Relaxed structures from a DFT study of the Al adatom on Al/Hf-terminated CrB-type HfAl(001)

They can include metastable forms and reference structures, such as a clean host or a free molecule. Learned potentials proposed many of the starting structures, and made any amorphous part.

The clean face (5 Al and 5 Hf atoms), relaxed in r2SCAN with the first 4 atoms held:
10
Lattice="3.2498 0 0 1.6249 5.41 0 0 0 24" pbc="T T F"
Al 1.625 0.76 6.5
Hf 1.625 3.649 6.5
Hf 3.25 1.761 8.636
Al 3.25 4.65 8.636
Al 1.625 0.748 10.774
Hf 1.625 3.612 10.759
Al 3.25 4.641 12.867
Hf 3.25 1.732 12.968
Hf 1.625 3.581 14.866
Al 1.625 0.592 15.153

A slab (35 Al and 35 Hf atoms), relaxed in r2SCAN with the first 28 atoms held:
70
Lattice="11.3745 -5.41 0 0 10.8201 0 0 0 24" pbc="T T F"
Hf 6.5 -1.761 6.5
Hf 9.749 -1.761 6.5
Al 1.625 0.76 6.5
Al 4.875 0.76 6.5
Al 8.125 0.76 6.5
Hf 1.625 3.649 6.5
Hf 4.875 3.649 6.5
Hf 8.125 3.649 6.5
Al 0 6.17 6.5
Al 3.25 6.17 6.5
Al 6.5 6.17 6.5
Al 9.75 6.17 6.5
Hf 0 9.059 6.5
Hf 3.25 9.059 6.5
Hf 8.125 -3.649 8.636
Al 1.625 -0.76 8.636
Al 4.875 -0.76 8.636
Al 8.125 -0.76 8.636
Hf 0 1.761 8.636
Hf 3.25 1.761 8.636
Hf 6.5 1.761 8.636
Hf 9.749 1.761 8.636
Al 0 4.65 8.636
Al 3.25 4.65 8.636
Al 6.5 4.65 8.636
Al 9.75 4.65 8.636
Hf 1.625 7.171 8.636
Hf 4.875 7.171 8.636
Hf 6.5 -1.798 10.758
Hf 9.749 -1.798 10.758
Al 1.625 0.749 10.774
Al 4.875 0.749 10.774
Al 8.125 0.749 10.774
Hf 1.625 3.612 10.758
Hf 4.875 3.612 10.758
Hf 8.125 3.612 10.758
Al 0 6.159 10.774
Al 3.25 6.159 10.774
Al 6.5 6.159 10.774
Al 9.749 6.159 10.774
Hf 0 9.022 10.758
Hf 3.25 9.022 10.758
Al 1.625 -0.768 12.868
Al 4.875 -0.768 12.868
Al 8.125 -0.768 12.868
Al 0 4.642 12.868
Al 3.25 4.642 12.868
Al 6.5 4.642 12.868
Al 9.75 4.642 12.868
Hf 8.125 -3.678 12.969
Hf 0 1.732 12.969
Hf 3.25 1.732 12.969
Hf 6.5 1.732 12.969
Hf 9.75 1.732 12.969
Hf 1.625 7.142 12.969
Hf 4.875 7.142 12.969
Hf 6.5 -1.829 14.866
Hf 9.75 -1.829 14.866
Hf 1.625 3.581 14.866
Hf 4.875 3.581 14.866
Hf 8.125 3.581 14.866
Hf 0 8.991 14.866
Hf 3.25 8.991 14.866
Al 1.625 0.593 15.155
Al 4.875 0.593 15.155
Al 8.125 0.593 15.155
Al 0 6.003 15.155
Al 3.25 6.003 15.155
Al 6.5 6.003 15.155
Al 9.75 6.003 15.155

A slab (36 Al and 35 Hf atoms), relaxed in r2SCAN with the first 28 atoms held:
71
Lattice="11.3745 -5.41 0 0 10.8201 0 0 0 24" pbc="T T F"
Hf 6.5 -1.761 6.5
Hf 9.749 -1.761 6.5
Al 1.625 0.76 6.5
Al 4.875 0.76 6.5
Al 8.125 0.76 6.5
Hf 1.625 3.649 6.5
Hf 4.875 3.649 6.5
Hf 8.125 3.649 6.5
Al 0 6.17 6.5
Al 3.25 6.17 6.5
Al 6.5 6.17 6.5
Al 9.75 6.17 6.5
Hf 0 9.059 6.5
Hf 3.25 9.059 6.5
Hf 8.125 -3.649 8.636
Al 1.625 -0.76 8.636
Al 4.875 -0.76 8.636
Al 8.125 -0.76 8.636
Hf 0 1.761 8.636
Hf 3.25 1.761 8.636
Hf 6.5 1.761 8.636
Hf 9.749 1.761 8.636
Al 0 4.65 8.636
Al 3.25 4.65 8.636
Al 6.5 4.65 8.636
Al 9.75 4.65 8.636
Hf 1.625 7.171 8.636
Hf 4.875 7.171 8.636
Hf 9.754 -1.801 10.749
Hf 1.62 3.609 10.749
Hf 6.521 -1.802 10.753
Al 1.598 0.749 10.783
Al 4.898 0.737 10.752
Al 8.147 0.752 10.776
Hf 4.853 3.608 10.753
Hf 8.136 3.618 10.763
Al 6.477 6.147 10.752
Al 0 6.169 10.787
Al 3.227 6.163 10.776
Al 9.777 6.16 10.783
Hf 0 9.039 10.793
Hf 3.239 9.028 10.763
Al 4.897 -0.784 12.841
Al 6.477 4.626 12.841
Hf 8.08 -3.662 12.88
Al 8.164 -0.77 12.874
Al 1.679 -0.737 12.912
Hf 3.294 1.749 12.88
Hf 6.499 1.711 12.943
Al 0 4.644 12.886
Al 3.211 4.64 12.874
Al 9.696 4.673 12.912
Hf 4.875 7.121 12.943
Hf 0 1.697 13.038
Hf 9.758 1.768 12.993
Hf 1.616 7.178 12.994
Hf 6.524 -1.886 14.834
Hf 4.85 3.524 14.834
Hf 9.785 -1.823 14.935
Hf 8.034 3.523 14.851
Hf 1.589 3.588 14.934
Hf 3.341 8.933 14.852
Hf 0 9.209 14.921
Al 4.926 0.547 15.117
Al 6.448 5.957 15.117
Al 8.123 0.557 15.162
Al 2.07 0.658 15.235
Al 11.373 0.665 15.172
Al 3.253 5.967 15.162
Al 9.304 6.067 15.235
Al 0 1.676 16.264

A slab (36 Al and 35 Hf atoms), relaxed in r2SCAN with the first 28 atoms held:
71
Lattice="11.3745 -5.41 0 0 10.8201 0 0 0 24" pbc="T T F"
Hf 6.5 -1.761 6.5
Hf 9.749 -1.761 6.5
Al 1.625 0.76 6.5
Al 4.875 0.76 6.5
Al 8.125 0.76 6.5
Hf 1.625 3.649 6.5
Hf 4.875 3.649 6.5
Hf 8.125 3.649 6.5
Al 0 6.17 6.5
Al 3.25 6.17 6.5
Al 6.5 6.17 6.5
Al 9.75 6.17 6.5
Hf 0 9.059 6.5
Hf 3.25 9.059 6.5
Hf 8.125 -3.649 8.636
Al 1.625 -0.76 8.636
Al 4.875 -0.76 8.636
Al 8.125 -0.76 8.636
Hf 0 1.761 8.636
Hf 3.25 1.761 8.636
Hf 6.5 1.761 8.636
Hf 9.749 1.761 8.636
Al 0 4.65 8.636
Al 3.25 4.65 8.636
Al 6.5 4.65 8.636
Al 9.75 4.65 8.636
Hf 1.625 7.171 8.636
Hf 4.875 7.171 8.636
Hf 1.629 3.609 10.749
Hf 4.87 3.609 10.749
Hf 6.489 -1.792 10.763
Hf 9.771 -1.802 10.754
Al 1.652 0.749 10.783
Al 4.848 0.749 10.783
Al 8.147 0.737 10.752
Hf 8.103 3.608 10.754
Al 9.727 6.147 10.752
Al 0.022 6.163 10.776
Al 3.25 6.169 10.787
Al 6.478 6.163 10.776
Hf 0.011 9.028 10.763
Hf 3.25 9.039 10.793
Al 8.147 -0.784 12.841
Al 9.728 4.625 12.841
Hf 8.125 -3.699 12.943
Hf 11.331 -3.662 12.881
Al 1.571 -0.737 12.912
Al 4.928 -0.737 12.912
Hf 6.543 1.748 12.881
Hf 9.749 1.711 12.943
Al 0.039 4.64 12.874
Al 3.25 4.644 12.886
Al 6.46 4.64 12.875
Hf 3.25 1.697 13.038
Hf 1.634 7.178 12.993
Hf 4.866 7.178 12.993
Hf 9.774 -1.886 14.834
Hf 8.1 3.524 14.834
Hf 6.589 -1.887 14.851
Hf 11.284 3.523 14.851
Hf 1.661 3.587 14.935
Hf 4.838 3.587 14.935
Hf 3.25 9.208 14.921
Al 8.174 0.547 15.117
Al 9.699 5.957 15.117
Al 11.372 0.557 15.162
Al 1.18 0.657 15.236
Al 5.319 0.657 15.236
Al 6.503 5.967 15.162
Al 3.249 6.075 15.172
Al 3.25 1.676 16.267
